Relaxed crystal structures

NaCl (Pm-3m), relaxed in r2SCAN:
{"group": "Pm-3m", "cell": {"a": 3.461}, "sites": [["Na", "1a", 0, 0, 0], ["Cl", "1b", 0.5, 0.5, 0.5]]}

NaCl (P63/mmc), relaxed in r2SCAN:
{"group": "P6_3/mmc", "cell": {"a": 4.721, "c": 5.572}, "sites": [["Na", "2c", "1/3", "2/3", 0.25], ["Cl", "2d", "1/3", "2/3", 0.75]]}

NaCl (P42/mnm), relaxed in r2SCAN:
{"group": "P4_2/mnm", "cell": {"a": 7.309, "c": 4.569}, "sites": [["Na", "4g", 0.3213, 0.6787, 0], ["Cl", "4f", 0.3103, 0.3103, 0]]}

NaCl (I4/mcm), relaxed in r2SCAN:
{"group": "I4/mcm", "cell": {"a": 9.355, "c": 5.543}, "sites": [["Na", "8h", 0.1452, 0.6452, 0], ["Cl", "8h", 0.3511, 0.8511, 0]]}

NaCl (I4/mmm), relaxed in r2SCAN:
{"group": "I4/mmm", "cell": {"a": 14.869, "c": 5.522}, "sites": [["Na", "2a", 0, 0, 0], ["Cl", "2b", 0, 0, 0.5], ["Cl", "8i", 0.1915, 0, 0], ["Na", "8j", 0.3148, 0.5, 0], ["Na", "8h", 0.1842, 0.1842, 0], ["Cl", "8h", 0.314, 0.314, 0]]}

NaCl (Cmmm), relaxed in r2SCAN:
{"group": "Cmmm", "cell": {"a": 21.02, "b": 5.507, "c": 13.21}, "sites": [["Na", "2a", 0, 0, 0], ["Cl", "2b", 0.5, 0, 0], ["Na", "4g", 0.1842, 0, 0], ["Cl", "4g", 0.3139, 0, 0], ["Na", "4k", 0, 0, 0.295], ["Cl", "4l", 0, 0.5, 0.2958], ["Cl", "2d", 0, 0, 0.5], ["Na", "2c", 0.5, 0, 0.5], ["Cl", "8o", 0.0957, 0, 0.1527], ["Na", "8o", 0.4072, 0, 0.1473]]}

NaCl (C2/m), relaxed in r2SCAN:
{"group": "C2/m", "cell": {"a": 20.838, "b": 5.516, "c": 13.739, "beta": 127.21}, "sites": [["Na", "4i", 0.1059, 0, 0.0209], ["Na", "4i", 0.4396, 0, 0.829], ["Na", "4i", 0.7859, 0, 0.6235], ["Na", "4i", 0.2351, 0, 0.7666], ["Na", "4i", 0.6783, 0, 0.8996], ["Cl", "4i", 0.605, 0, 0.0157], ["Cl", "4i", 0.9427, 0, 0.8253], ["Cl", "4i", 0.2837, 0, 0.6201], ["Cl", "4i", 0.731, 0, 0.7606], ["Cl", "4i", 0.1674, 0, 0.8861]]}

NaCl (P-1), relaxed in r2SCAN:
{"group": "P-1", "cell": {"a": 13.77, "b": 13.83, "c": 3.821, "alpha": 95.83, "beta": 83.68, "gamma": 77.4}, "sites": [["Na", "2i", 0.3774, 0.5269, 0.6781], ["Cl", "2i", 0.4687, 0.6283, 0.1967], ["Na", "2i", 0.4796, 0.7698, 0.7185], ["Cl", "2i", 0.42, 0.9168, 0.2765], ["Na", "2i", 0.3843, 0.0623, 0.8462], ["Cl", "2i", 0.3251, 0.2092, 0.4386], ["Na", "2i", 0.204, 0.3226, 0.0571], ["Cl", "2i", 0.0544, 0.3708, 0.6553], ["Na", "2i", 0.9128, 0.4386, 0.2346], ["Cl", "2i", 0.7639, 0.4875, 0.7975]]}

NaCl (R3m), relaxed in r2SCAN:
{"group": "R3m", "cell": {"a": 23.599, "c": 3.819}, "sites": [["Na", "9b", 0.8611, 0.1389, 0.94], ["Cl", "9b", 0.128, 0.872, 0.5052], ["Cl", "18c", 0.2698, 0.2186, 0.4498], ["Na", "18c", 0.7374, 0.7844, 0.9854]]}

NaCl (Fm-3m), relaxed in LDA:
{"group": "Fm-3m", "cell": {"a": 5.463}, "sites": [["Na", "4a", 0, 0, 0], ["Cl", "4b", 0.5, 0.5, 0.5]]}

NaCl (R3m), relaxed in LDA:
{"group": "R3m", "cell": {"a": 23.011, "c": 3.716}, "sites": [["Na", "9b", 0.8616, 0.1384, 0.94], ["Cl", "9b", 0.1284, 0.8716, 0.493], ["Cl", "18c", 0.2695, 0.2189, 0.4483], ["Na", "18c", 0.7367, 0.7839, 0.976]]}
